Relaxed crystal structures

HgI2 (Ibam), relaxed in HSE06+D3:
{"group": "Ibam", "cell": {"a": 4.739, "b": 13.313, "c": 7.227}, "sites": [["Hg", "4a", 0, 0, 0.25], ["I", "8j", 0.279, 0.1295, 0]]}

PbI2 (Ibam), relaxed in HSE06+D3:
{"group": "Ibam", "cell": {"a": 4.077, "b": 14.565, "c": 7.885}, "sites": [["Pb", "4a", 0, 0, 0.25], ["I", "8j", 0.3984, 0.1314, 0]]}

CdI2 (Ibam), relaxed in HSE06+D3:
{"group": "Ibam", "cell": {"a": 4.682, "b": 13.509, "c": 7.177}, "sites": [["Cd", "4a", 0, 0, 0.25], ["I", "8j", 0.2782, 0.1283, 0]]}
